Relaxed point defects in InGeF7 (P-1)

Each is one defect in a periodic cell, named by the atoms that it adds and removes. Nearby atoms may have rearranged, and its site needn't be the most stable one. Unless it was free, the lattice is the bulk crystal's, which may come from another functional.

One interstitial In atom (F112Ge16In17, charge +1), relaxed in r2SCAN:
145
Lattice="0.0226 -11.0379 0.0021 10.4888 5.5194 -0.001 -0.0688 -1.8242 15.0506" pbc="T T T"
F 9.256 -4.078 0.046
F 3.933 1.383 0.021
In 1.275 -9.625 0.067
F 4.063 -4.093 0.098
F 9.211 1.388 0.088
F 2.417 -2.889 1.542
F 8.126 -5.856 1.608
F 2.893 -5.827 1.594
F 0.332 -5.351 1.605
F 5.598 -5.37 1.624
F 7.638 -2.843 1.552
F 8.14 -0.393 1.593
F 5.597 0.176 1.613
F 7.649 2.706 1.571
F 5.165 -8.007 1.74
Ge 6.602 -6.868 1.689
Ge 6.589 -1.348 1.682
F 2.855 -0.405 1.663
F 0.246 -11.04 1.764
F 2.528 -8.235 1.751
Ge 1.372 -6.784 1.782
F 5.122 -2.432 1.759
Ge 1.343 -1.464 1.754
F 10.391 2.954 1.755
F 10.458 -2.497 1.854
In 3.94 -4.112 2.387
In 3.95 1.372 2.443
In 9.079 1.382 2.376
In 9.048 -4.107 2.477
F 6.669 -6.889 3.47
F 1.409 -1.472 3.526
F 6.676 -1.384 3.459
F 2.165 -9.925 3.598
F 1.423 -6.825 3.554
F 2.168 -4.351 3.587
F 7.299 -4.325 3.615
F 7.348 1.153 3.591
F 4.744 -5.116 3.998
F 9.984 -5.071 4.042
F 4.766 0.361 4.019
F 10.005 0.448 3.963
F 4.076 -8.106 4.093
F 4.06 -2.553 4.078
F 9.265 -2.548 4.091
F 9.253 2.974 4.066
In 1.199 -5.125 5.226
In 1.203 -10.662 5.257
In 6.412 -5.155 5.264
In 6.443 0.373 5.266
F 2.955 -6.357 5.599
F 8.176 -6.345 5.591
F 2.937 -0.825 5.592
F 8.178 -0.826 5.593
Ge 9.101 3.157 5.844
F 2.367 -8.865 5.93
Ge 3.886 -7.896 5.872
F 0.147 -6.872 5.906
F 5.424 -6.921 5.916
F 7.62 -3.357 5.946
F 2.357 -3.335 5.919
Ge 3.875 -2.362 5.854
Ge 9.12 -2.36 5.878
F 0.14 -1.371 5.906
F 5.415 -1.389 5.924
F 7.589 2.173 5.923
F 4.891 -3.833 6.182
F 10.172 -3.802 6.195
F 4.884 1.672 6.188
F 10.137 1.697 6.155
F 1.494 -10.797 7.424
F 1.48 -5.269 7.389
F 6.717 -5.278 7.419
F 6.742 0.257 7.43
F 3.734 -7.598 7.641
F 3.702 -2.071 7.627
F 8.948 -2.059 7.644
F 8.944 3.436 7.621
F 0.29 -9.042 8.877
F 5.559 -9.031 8.883
F 0.293 -3.518 8.863
F 5.55 -3.513 8.859
F 2.842 -9.507 9.119
F 2.829 -4.01 9.093
F 8.088 -4.004 9.113
F 5.038 -0.449 9.125
F 10.274 -0.446 9.113
F 8.083 1.516 9.139
Ge 1.334 -10.495 9.196
F 5.03 -5.951 9.156
F 10.298 -5.978 9.151
Ge 1.318 -4.987 9.159
Ge 6.573 -4.978 9.192
Ge 6.562 0.544 9.202
F 2.261 -6.519 9.436
F 7.498 -6.526 9.441
F 2.256 -0.991 9.476
F 7.498 -0.993 9.475
In 4.019 -7.71 9.808
In 4.014 -2.212 9.777
In 9.243 -2.196 9.805
In 9.23 3.31 9.787
F 1.145 -4.821 10.949
F 1.167 -10.281 10.972
F 0.449 -7.712 11.032
F 6.414 -4.785 10.967
F 5.684 -2.256 11.046
F 6.396 0.74 10.979
F 5.683 -7.762 11.072
F 0.409 -2.275 11.062
F 3.074 -3.026 11.406
F 3.067 -8.483 11.453
F 8.973 -5.927 11.511
F 8.31 -2.975 11.453
F 3.853 -0.425 11.492
F 8.271 2.594 11.457
F 3.737 -5.978 11.59
F 9.041 -0.436 11.572
In 1.318 -8.652 12.627
In 1.311 -3.319 12.588
In 6.567 -8.722 12.674
In 6.548 -3.205 12.654
F -0.002 -10.323 13.206
Ge 9.009 -5.966 13.276
F 0.067 -4.889 13.316
F 5.308 -4.875 13.254
F 2.356 -1.506 13.261
Ge 3.917 -0.47 13.259
F 5.321 0.659 13.296
F 2.781 -10.072 13.378
F 4.836 -7.51 13.425
F 7.497 -6.93 13.444
Ge 3.864 -5.988 13.367
F 4.866 -1.98 13.402
F 10.097 -1.974 13.433
F 7.534 -1.433 13.419
Ge 9.079 -0.468 13.352
F 8.051 1.032 13.449
F 10.064 3.612 13.378
F 2.314 -6.97 13.506
F 2.797 -4.508 13.496
F 8.012 -4.477 13.473
F 6.457 -8.735 14.948
F 6.417 -3.216 14.946
F 1.219 -8.826 15.024
F 1.173 -3.173 14.992

One interstitial In atom (F112Ge16In17, charge +2, atomic moments summing to 0.8 μB), relaxed in r2SCAN:
145
Lattice="0.0226 -11.0379 0.0021 10.4888 5.5194 -0.001 -0.0688 -1.8242 15.0506" pbc="T T T"
In 1.28 -9.572 0.008
F 9.394 -4.06 0.039
F 3.78 1.367 0.018
F 4.036 -4.106 0.115
F 9.229 1.394 0.099
F 2.417 -2.862 1.535
F 7.67 -2.841 1.51
F 2.898 -5.915 1.579
F 8.136 -5.838 1.592
F 0.331 -5.403 1.572
F 5.589 -5.382 1.609
F 8.134 -0.379 1.577
F 5.579 0.163 1.594
F 7.655 2.711 1.562
F 0.368 -10.889 1.702
F 2.454 -8.365 1.693
F 5.16 -8.026 1.715
Ge 6.604 -6.869 1.68
F 5.142 -2.457 1.743
Ge 1.365 -1.427 1.744
Ge 6.595 -1.353 1.67
F 2.87 -0.362 1.662
F 10.38 3.044 1.716
Ge 1.364 -6.822 1.79
F 10.476 -2.571 1.841
In 3.934 -4.123 2.383
In 9.086 1.398 2.374
In 9.014 -4.101 2.508
In 3.988 1.372 2.496
F 6.693 -1.407 3.438
F 1.427 -6.896 3.547
F 6.667 -6.899 3.452
F 2.164 -4.399 3.549
F 1.396 -1.438 3.507
F 2.201 -9.93 3.63
F 7.272 -4.323 3.613
F 7.362 1.136 3.594
F 10.038 0.446 3.929
F 4.745 -5.119 3.992
F 10.012 -5.088 4.004
F 4.797 0.339 4.039
F 4.077 -8.1 4.089
F 4.053 -2.558 4.066
F 9.272 -2.549 4.084
F 9.257 2.971 4.05
In 1.204 -5.114 5.232
In 1.206 -10.653 5.278
In 6.404 -5.141 5.282
In 6.458 0.381 5.292
F 2.954 -6.353 5.586
F 8.176 -6.337 5.568
F 2.936 -0.825 5.584
F 8.189 -0.818 5.582
Ge 3.876 -2.359 5.843
Ge 9.099 3.164 5.831
F 2.366 -8.852 5.941
Ge 3.887 -7.887 5.876
F 0.15 -6.868 5.9
F 5.426 -6.917 5.91
F 7.622 -3.352 5.934
F 2.353 -3.334 5.887
Ge 9.121 -2.355 5.874
F 0.138 -1.367 5.895
F 5.418 -1.393 5.925
F 7.586 2.183 5.918
F 10.131 1.698 6.141
F 4.883 -3.834 6.184
F 10.167 -3.805 6.18
F 4.881 1.68 6.187
F 1.499 -10.803 7.428
F 1.498 -5.26 7.391
F 6.719 -5.278 7.432
F 6.744 0.25 7.45
F 3.74 -7.58 7.642
F 3.684 -2.083 7.619
F 8.936 -2.059 7.637
F 8.937 3.438 7.608
F 0.278 -9.05 8.871
F 5.555 -9.039 8.893
F 0.294 -3.526 8.861
F 5.557 -3.51 8.875
F 2.83 -9.499 9.125
F 2.828 -4.016 9.127
F 8.09 -4.008 9.124
F 5.029 -0.456 9.145
F 10.27 -0.454 9.102
Ge 1.328 -10.497 9.195
F 10.298 -5.986 9.153
F 5.029 -5.946 9.176
Ge 1.314 -4.998 9.159
Ge 6.575 -4.982 9.206
Ge 6.552 0.536 9.222
F 8.077 1.506 9.163
F 2.26 -6.526 9.443
F 7.5 -6.529 9.455
F 2.256 -0.986 9.49
F 7.484 -1.001 9.502
In 4.022 -7.715 9.802
In 4.007 -2.228 9.763
In 9.227 -2.204 9.79
In 9.222 3.294 9.764
F 1.153 -10.265 10.973
F 0.439 -7.693 11.008
F 1.136 -4.831 10.952
F 6.423 -4.784 10.985
F 6.385 0.741 11.004
F 5.678 -7.757 11.081
F 0.388 -2.282 11.059
F 5.648 -2.26 11.082
F 3.058 -2.974 11.434
F 3.092 -8.497 11.464
F 8.997 -5.896 11.516
F 8.309 -2.967 11.462
F 3.821 -0.394 11.501
F 8.269 2.634 11.471
F 3.714 -5.981 11.609
F 9.053 -0.431 11.586
In 1.322 -8.631 12.576
In 1.305 -3.333 12.563
In 6.567 -8.719 12.672
In 6.554 -3.213 12.662
F 0.079 -10.377 13.232
Ge 9.022 -5.969 13.268
F 0.06 -4.867 13.343
F 5.291 -4.863 13.271
F 2.269 -1.446 13.278
Ge 3.894 -0.459 13.253
F 5.275 0.677 13.349
F 2.721 -10.075 13.404
F 4.856 -7.493 13.44
Ge 3.857 -5.992 13.381
F 4.826 -1.962 13.433
F 10.121 -1.972 13.439
F 7.544 -1.443 13.435
Ge 9.082 -0.469 13.361
F 8.04 1.023 13.45
F 10.105 3.63 13.391
F 2.319 -7.005 13.535
F 7.536 -6.933 13.495
F 2.768 -4.523 13.508
F 8.062 -4.47 13.497
F 6.466 -8.739 14.941
F 6.418 -3.219 14.93
F 1.186 -8.95 15.036
F 1.214 -3.069 14.986

F in place of one Ge atom (F113Ge15In16, charge +1, atomic moments summing to 3.7 μB), loosely relaxed in r2SCAN:
144
Lattice="0.0226 -11.0379 0.0021 10.4888 5.5194 -0.001 -0.0688 -1.8242 15.0506" pbc="T T T"
F 9.179 -4.174 0.073
F 4.009 -4.09 0.097
F 3.996 1.426 0.091
F 9.217 1.446 0.084
F 2.473 -8.809 1.078
F 3.018 -5.542 1.159
F 0.149 -4.953 1.163
F 0.406 -10.906 1.59
F 8.131 -5.952 1.6
F 5.612 -5.343 1.631
F 7.603 -2.832 1.574
F 2.941 -0.44 1.647
F 8.149 -0.338 1.639
F 5.618 0.198 1.641
F 7.55 2.638 1.58
Ge 6.563 -6.876 1.704
F 2.358 -2.879 1.69
F 10.431 -2.694 1.721
F 5.113 -2.387 1.736
Ge 1.358 -1.358 1.718
Ge 6.622 -1.323 1.699
F 5.07 -7.958 1.782
F 10.337 3.13 1.805
F 1.632 -6.688 2.256
In 9.137 -4.164 2.316
In 3.915 1.348 2.438
In 9.075 1.48 2.45
In 3.978 -4.03 2.451
F 2.151 -9.824 3.547
F 6.657 -6.919 3.481
F 6.65 -1.37 3.48
F 1.43 -1.343 3.515
F 1.572 -7.141 3.597
F 2.3 -4.557 3.63
F 7.441 -4.391 3.595
F 7.396 1.148 3.665
F 10.235 0.445 3.807
F 4.839 -5.065 3.999
F 10.019 -5.104 3.96
F 9.307 -2.528 4.047
F 4.767 0.398 4.043
F 4.086 -8.095 4.098
F 4.039 -2.516 4.1
F 9.26 2.961 4.107
In 1.204 -10.679 5.195
In 1.226 -5.055 5.314
In 6.487 -5.12 5.26
In 6.443 0.367 5.3
F 2.932 -6.373 5.602
F 8.213 -6.331 5.619
F 2.956 -0.794 5.616
F 8.235 -0.785 5.561
F 0.213 -6.863 5.824
Ge 9.157 -2.344 5.817
F 2.406 -8.896 5.908
Ge 3.908 -7.889 5.88
F 5.415 -6.869 5.918
F 2.33 -3.277 5.904
F 7.631 -3.311 5.912
Ge 3.882 -2.34 5.89
F 0.159 -1.403 5.904
F 5.426 -1.387 5.949
Ge 9.101 3.162 5.892
F 7.582 2.204 5.964
F 10.194 -3.8 6.131
F 4.874 -3.823 6.177
F 4.928 1.703 6.207
F 10.098 1.657 6.154
F 1.452 -10.797 7.405
F 1.497 -5.231 7.443
F 6.716 -5.232 7.425
F 6.746 0.239 7.438
F 3.722 -7.604 7.646
F 9.02 -2.049 7.589
F 3.689 -2.089 7.654
F 8.974 3.431 7.66
F 5.549 -9.056 8.894
F 0.297 -9.038 8.876
F 0.291 -3.518 8.899
F 5.523 -3.513 8.908
F 2.843 -9.544 9.112
F 8.076 -3.985 9.114
F 5.037 -0.477 9.146
F 10.283 -0.451 9.147
F 8.074 1.507 9.143
Ge 1.319 -10.508 9.183
F 5.045 -5.982 9.157
F 10.273 -5.972 9.164
Ge 1.319 -4.978 9.234
Ge 6.563 -4.972 9.211
F 2.837 -4.001 9.17
Ge 6.562 0.526 9.217
F 7.511 -6.51 9.45
F 2.224 -1.016 9.447
F 2.252 -6.524 9.455
F 7.494 -1.023 9.451
In 4 -7.736 9.819
In 3.979 -2.202 9.847
In 9.242 -2.21 9.8
In 9.228 3.314 9.846
F 1.158 -10.319 10.968
F 1.156 -4.804 11.007
F 6.413 -4.794 10.99
F 6.391 0.701 10.992
F 0.407 -7.78 11.08
F 5.658 -7.803 11.094
F 0.409 -2.285 11.101
F 5.641 -2.272 11.125
F 3.006 -8.485 11.45
F 3.759 -5.986 11.545
F 3.013 -2.949 11.504
F 8.267 -2.948 11.455
F 3.748 -0.438 11.518
F 9.016 -0.407 11.511
F 8.246 2.537 11.47
F 9.029 -5.99 11.566
In 1.269 -8.768 12.666
In 6.54 -8.745 12.703
In 1.283 -3.209 12.728
In 6.549 -3.225 12.707
F 0.053 -10.452 13.303
Ge 3.819 -6.017 13.315
Ge 9.068 -6.022 13.345
F 0.043 -4.889 13.298
F 5.271 -4.897 13.304
Ge 3.805 -0.46 13.29
Ge 9.073 -0.458 13.279
F 5.278 0.618 13.276
F 4.806 -7.513 13.445
F 7.501 -6.962 13.424
F 10.039 -1.956 13.414
F 7.524 -1.405 13.422
F 10.035 3.5 13.448
F 2.821 -10.009 13.455
F 2.289 -7.006 13.49
F 2.769 -4.551 13.457
F 8.039 -4.517 13.453
F 4.786 -1.953 13.463
F 2.259 -1.402 13.456
F 8.04 1.02 13.49
F 1.048 -8.797 14.889
F 6.393 -8.775 14.966
F 1.243 -3.285 14.974
F 6.445 -3.171 14.953

F in place of one Ge atom (F113Ge15In16, charge -1, atomic moments summing to 1.9 μB), loosely relaxed in r2SCAN:
144
Lattice="0.0226 -11.0379 0.0021 10.4888 5.5194 -0.001 -0.0688 -1.8242 15.0506" pbc="T T T"
F 4.127 1.303 0.036
F 9.114 -4.254 0.063
F 4.027 -4.039 0.08
F 9.126 1.449 0.054
F 2.485 -8.643 1.245
F 0.42 -10.837 1.61
F 3.317 -6.011 1.644
F 5.724 -5.329 1.609
F 0.447 -4.848 1.556
F 7.514 -2.893 1.58
F 2.351 -2.832 1.636
F 10.101 -2.544 1.562
F 2.913 -0.412 1.631
F 8.124 -0.414 1.608
F 7.642 2.666 1.638
F 1.377 -6.875 1.743
Ge 6.633 -6.879 1.721
F 8.205 -5.956 1.688
Ge 6.575 -1.361 1.709
Ge 1.339 -1.327 1.709
F 5.614 0.166 1.669
F 5.197 -7.996 1.752
F 5.073 -2.417 1.803
F 10.311 3.203 1.765
In 3.871 -4.151 2.326
In 9.178 1.371 2.338
In 9.143 -4.129 2.353
In 3.867 1.413 2.352
F 1.446 -7.048 3.306
F 6.648 -6.886 3.513
F 6.649 -1.368 3.507
F 1.408 -1.333 3.508
F 2.152 -9.831 3.603
F 2.21 -4.448 3.638
F 7.448 -4.352 3.628
F 7.462 1.135 3.615
F 10.004 -5.093 3.986
F 4.813 -5.001 3.974
F 10.047 0.382 3.98
F 4.743 0.475 3.985
F 4.069 -8.059 4.087
F 3.989 -2.527 4.098
F 9.302 -2.537 4.099
F 9.307 2.948 4.101
In 1.202 -10.672 5.211
In 6.453 -5.126 5.229
In 6.44 0.364 5.203
In 1.18 -5.092 5.263
F 2.881 -6.39 5.552
F 8.192 -6.342 5.606
F 2.93 -0.802 5.635
F 8.197 -0.822 5.63
Ge 3.884 -7.887 5.858
F 0.205 -6.898 5.881
F 5.375 -6.84 5.925
Ge 3.865 -2.352 5.865
Ge 9.147 -2.362 5.865
F 0.151 -1.372 5.929
F 5.397 -1.357 5.912
F 7.593 2.183 5.938
Ge 9.106 3.159 5.864
F 2.4 -8.909 5.951
F 2.338 -3.32 5.965
F 7.631 -3.343 5.97
F 4.9 -3.809 6.187
F 10.184 -3.824 6.177
F 4.938 1.722 6.175
F 10.127 1.688 6.204
F 1.468 -10.777 7.449
F 1.478 -5.281 7.438
F 6.719 -5.274 7.424
F 6.71 0.256 7.41
F 3.708 -7.595 7.634
F 3.717 -2.072 7.644
F 9.03 -2.072 7.643
F 8.953 3.451 7.641
F 0.3 -9.038 8.919
F 5.537 -9.048 8.89
F 0.285 -3.531 8.885
F 5.503 -3.548 8.876
F 2.852 -9.532 9.146
F 2.838 -4.013 9.125
F 8.062 -3.984 9.115
F 5.041 -0.47 9.139
F 8.078 1.52 9.1
Ge 1.329 -10.508 9.227
F 5.043 -6.009 9.157
F 10.281 -5.975 9.165
Ge 1.324 -4.984 9.215
Ge 6.56 -4.988 9.199
F 10.288 -0.465 9.174
Ge 6.566 0.534 9.185
F 7.518 -1.006 9.431
F 2.247 -6.536 9.472
F 7.51 -6.521 9.458
F 2.241 -1.02 9.452
In 3.979 -7.741 9.85
In 3.998 -2.2 9.828
In 9.235 3.317 9.821
In 9.264 -2.21 9.858
F 1.183 -10.346 10.998
F 1.166 -4.804 10.988
F 6.409 -4.808 10.972
F 5.689 -2.297 11.049
F 6.416 0.71 10.958
F 5.651 -7.817 11.091
F 0.411 -2.299 11.081
F 0.424 -7.859 11.156
F 2.993 -2.957 11.439
F 8.227 2.567 11.426
F 2.994 -8.485 11.497
F 8.262 -2.987 11.459
F 9.036 -0.463 11.542
F 3.778 -0.446 11.536
F 3.798 -5.973 11.561
F 9.057 -5.949 11.557
In 6.538 -8.723 12.717
In 1.283 -3.208 12.727
In 6.546 -3.213 12.711
In 1.301 -8.72 12.854
F 5.307 0.626 13.241
F 0.063 -10.444 13.341
F 7.484 -6.91 13.339
Ge 3.848 -5.971 13.349
Ge 9.074 -5.995 13.341
F 0.048 -4.896 13.282
F 5.324 -4.892 13.26
F 4.792 -2.026 13.338
Ge 3.842 -0.481 13.321
Ge 9.058 -0.463 13.331
F 2.284 -6.881 13.434
F 2.83 -4.464 13.436
F 9.999 -1.985 13.442
F 2.276 -1.417 13.42
F 7.479 -1.394 13.383
F 8.046 1.045 13.391
F 10.021 3.509 13.4
F 2.845 -10.034 13.496
F 4.814 -7.498 13.456
F 8.059 -4.485 13.474
F 6.516 -8.75 14.962
F 1.167 -8.594 14.977
F 1.209 -3.223 14.95
F 6.388 -3.203 14.955

F in place of one Ge atom (F113Ge15In16, charge -3), loosely relaxed in r2SCAN:
144
Lattice="0.0226 -11.0379 0.0021 10.4888 5.5194 -0.001 -0.0688 -1.8242 15.0506" pbc="T T T"
F 4.032 -4.19 0.141
F 4.017 1.404 0.136
F 9.212 1.421 0.103
F 9.133 -4.167 0.18
F 2.387 -2.879 1.545
F 0.384 -10.903 1.609
F 2.352 -8.413 1.594
F 2.926 -5.971 1.642
F 0.371 -5.376 1.588
F 5.668 -5.374 1.596
F 7.624 -2.862 1.604
F 2.896 -0.418 1.608
F 8.147 -0.42 1.588
F 5.594 0.135 1.596
F 7.569 2.598 1.554
F 5.113 -7.97 1.729
Ge 1.346 -6.894 1.701
Ge 6.612 -6.909 1.681
F 8.201 -6.006 1.653
F 5.12 -2.48 1.692
F 10.362 -2.466 1.725
Ge 1.341 -1.386 1.688
Ge 6.584 -1.374 1.673
F 10.36 3.03 1.714
In 3.898 -4.156 2.344
In 9.114 1.372 2.329
In 9.152 -4.157 2.377
In 3.857 1.381 2.362
F 1.388 -1.467 3.442
F 6.605 -1.416 3.441
F 6.657 -6.971 3.453
F 1.386 -6.933 3.474
F 2.196 -9.96 3.639
F 7.423 -4.452 3.56
F 2.171 -4.423 3.572
F 7.4 1.075 3.56
F 4.815 -5.13 3.912
F 4.808 0.481 3.936
F 10.062 0.46 3.909
F 4.012 -8.056 4.031
F 10.099 -5.054 3.967
F 4.102 -2.652 4.016
F 9.243 -2.557 4.031
F 9.187 2.931 4.008
In 6.444 -5.127 5.239
In 1.184 -5.119 5.255
In 6.413 0.406 5.252
In 1.207 -10.616 5.361
F 3.03 -0.873 5.354
F 8.167 -0.773 5.399
F 8.186 -6.326 5.527
F 2.994 -6.24 5.517
Ge 3.869 -7.828 5.817
F 5.456 -6.924 5.776
F 7.504 -3.307 5.818
Ge 3.886 -2.368 5.799
Ge 9.052 -2.326 5.821
F 0.128 -1.485 5.767
F 5.461 -1.409 5.813
F 7.512 2.21 5.832
Ge 9.075 3.141 5.803
F 2.309 -8.669 5.891
F 0.105 -6.859 5.856
F 2.351 -3.344 5.867
F 4.877 -3.868 6.118
F 10.043 1.621 6.119
F 4.826 1.704 6.141
F 10.007 -3.792 6.154
F 1.602 -10.891 7.234
F 1.445 -5.271 7.408
F 6.62 -5.3 7.411
F 6.765 0.25 7.398
F 3.779 -2.072 7.537
F 8.684 -1.909 7.5
F 8.864 3.386 7.547
F 3.832 -7.43 7.557
F 0.244 -8.539 8.591
F 3.022 -9.377 8.874
F 5.639 -9.03 8.867
F 0.318 -3.5 8.892
F 5.454 -3.548 8.901
F 10.017 -5.855 9.129
F 2.865 -4.102 9.127
F 7.956 -3.962 9.068
F 8.121 1.523 9.129
F 4.964 -5.966 9.233
Ge 1.307 -4.983 9.215
Ge 6.507 -4.996 9.211
F 5.119 -0.463 9.157
F 10.238 -0.371 9.195
Ge 6.629 0.538 9.203
F 2.23 -6.539 9.465
F 7.392 -6.536 9.467
F 2.177 -1.446 9.525
F 7.571 -0.983 9.516
In 9.335 -2.304 9.742
In 3.961 -7.779 9.791
In 3.933 -2.188 9.847
In 9.347 3.481 9.792
F 1.963 -9.984 10.07
F 1.199 -4.8 11.008
F 6.393 -4.779 11.007
F 6.434 0.746 10.996
F 5.625 -7.787 11.081
F 5.656 -2.254 11.075
F 0.446 -7.767 11.165
F 0.37 -2.344 11.22
F 1.071 -10.447 11.378
F 8.288 -2.937 11.432
F 8.252 2.663 11.386
F 3.112 -8.436 11.561
F 3.766 -5.921 11.625
F 3.162 -3.087 11.615
F 3.794 -0.424 11.617
F 9.063 -0.419 11.592
F 9.048 -5.887 11.664
In 6.596 -8.72 12.633
In 1.327 -8.771 12.699
In 1.375 -3.245 12.709
In 6.566 -3.212 12.65
F 0.094 -4.897 13.346
F 5.294 -4.857 13.344
F 5.32 0.671 13.324
Ge 3.857 -6.003 13.385
Ge 9.088 -5.982 13.423
F 7.547 -1.42 13.441
Ge 3.865 -0.451 13.382
Ge 9.109 -0.465 13.35
F 8.08 1.049 13.442
F 0.029 -10.383 13.541
F 4.892 -7.479 13.457
F 2.323 -6.983 13.507
F 7.529 -6.947 13.459
F 8.03 -4.487 13.518
F 10.075 -1.981 13.5
F 4.891 -1.934 13.472
F 2.333 -1.44 13.5
F 10.06 3.563 13.527
F 2.852 -10.01 13.559
F 2.791 -4.549 13.618
F 6.495 -8.759 14.945
F 6.457 -3.225 14.94
F 1.244 -8.737 14.97
F 1.189 -3.225 14.954

F in place of one Ge atom (F113Ge15In16, charge -5), relaxed in r2SCAN:
144
Lattice="0.0226 -11.0379 0.0021 10.4888 5.5194 -0.001 -0.0688 -1.8242 15.0506" pbc="T T T"
F 9.185 -4.157 0.007
F 9.223 1.448 0.008
F 1.992 -8.872 0.928
F 2.824 -0.397 1.338
F 0.239 -11.012 1.522
F 5.769 -5.25 1.528
F 8.2 -5.851 1.633
F 0.373 -5.273 1.622
F 2.399 -2.858 1.551
F 7.569 -2.932 1.579
Ge 1.399 -1.328 1.612
F 8.202 -0.459 1.574
F 5.706 0.056 1.561
F 7.772 2.745 1.62
F 5.248 -7.822 1.683
In 1.47 -7.145 1.695
Ge 6.662 -6.832 1.688
F 3.178 -5.954 1.672
F 5.115 -2.507 1.672
F 10.02 -2.412 1.69
Ge 6.616 -1.404 1.682
F 10.47 3.043 1.829
In 3.909 -4.144 2.313
In 9.23 1.309 2.35
In 9.3 -4.125 2.51
F 1.024 -9.36 3.438
F 1.517 -1.186 3.426
F 6.765 -6.832 3.501
F 6.661 -1.46 3.472
F 2.214 -4.313 3.6
F 7.464 -4.309 3.638
F 7.508 1.097 3.569
F 1.437 -6.854 3.727
F 4.889 -5.01 3.88
F 4.599 0.275 3.983
F 3.921 -7.88 4.088
F 9.755 -5.387 4.096
F 4.075 -2.565 4.078
F 9.239 -2.455 4.12
F 10.086 0.503 4.066
F 9.331 2.961 4.08
In 1.207 -10.656 5.001
In 6.249 0.396 5.032
In 1.381 -5.384 5.194
In 6.483 -5.268 5.161
F 7.878 -0.944 5.648
F 2.876 -9.63 5.678
F 8.171 -6.488 5.734
F 3.379 -5.919 5.684
F 2.762 -1.048 5.679
Ge 3.732 -7.85 5.807
Ge 3.886 -2.436 5.847
Ge 9.034 -2.33 5.881
F 0.169 -1.331 5.934
Ge 9.213 3.076 5.851
F 5.476 -6.881 5.95
F 2.454 -3.498 5.996
F 7.657 -3.484 5.984
F 5.315 -1.347 6.012
F 7.775 2.013 5.956
F 1.942 -7.611 6.109
F 10.218 -3.682 6.12
F 10.266 -1.044 6.094
F 5.087 1.885 6.102
F 5.032 -3.813 6.158
F 10.34 1.732 6.211
F 1.407 -10.75 7.425
F 6.677 0.25 7.423
F 1.529 -5.336 7.462
F 6.791 -5.294 7.465
F 3.814 -7.685 7.646
F 3.733 -2.192 7.689
F 8.847 -2.172 7.703
F 9.046 3.376 7.674
F 0.307 -9.023 8.905
F 5.607 -9.031 8.886
F 0.362 -3.557 8.902
F 5.609 -3.542 8.896
F 2.877 -9.57 9.113
F 5.06 -5.988 9.142
F 10.293 -0.488 9.147
F 8.139 1.44 9.111
Ge 1.333 -10.507 9.165
F 10.282 -5.977 9.193
Ge 1.366 -5.04 9.196
Ge 6.609 -5.023 9.206
F 2.913 -4.108 9.158
F 8.164 -4.102 9.201
F 5.011 -0.448 9.168
Ge 6.578 0.514 9.158
F 2.233 -1.027 9.436
F 2.259 -6.608 9.479
F 7.504 -6.597 9.476
F 7.458 -1.058 9.451
In 4.045 -7.757 9.757
In 4.003 -2.218 9.801
In 9.236 -2.213 9.814
In 9.261 3.273 9.788
F 1.207 -10.318 10.947
F 6.446 0.711 10.925
F 1.201 -4.857 10.964
F 6.446 -4.849 10.98
F 0.407 -7.821 11.083
F 5.672 -7.818 11.075
F 5.655 -2.351 11.061
F 0.408 -2.345 11.079
F 3.035 -8.451 11.391
F 2.952 -2.956 11.386
F 8.201 -2.921 11.423
F 8.231 2.569 11.401
F 9.102 -5.971 11.517
F 3.895 -5.897 11.485
F 8.999 -0.456 11.492
F 3.797 -0.524 11.561
In 1.337 -8.725 12.693
In 6.554 -8.704 12.727
In 1.3 -3.214 12.737
In 6.537 -3.208 12.743
F 2.233 -6.748 13.141
F 5.356 0.634 13.124
F 0.079 -4.965 13.158
F 0.124 -10.46 13.253
F 2.875 -10.026 13.33
F 7.496 -6.854 13.277
Ge 3.851 -5.962 13.272
Ge 9.116 -5.983 13.309
F 5.382 -4.962 13.276
F 8.143 -4.45 13.347
F 4.783 -2.087 13.349
F 9.917 -2.036 13.338
Ge 9.058 -0.474 13.292
F 4.755 -7.533 13.373
F 2.934 -4.387 13.396
F 2.282 -1.44 13.427
F 7.444 -1.338 13.363
Ge 3.867 -0.49 13.368
F 8.112 1.067 13.351
F 10.005 3.488 13.364
F 1.314 -8.448 14.685
F 6.629 -8.682 14.874
F 1.059 -3.394 14.85
F 6.528 -3.314 14.873
F 3.848 -5.978 15.042
F 4.157 -0.387 15.044
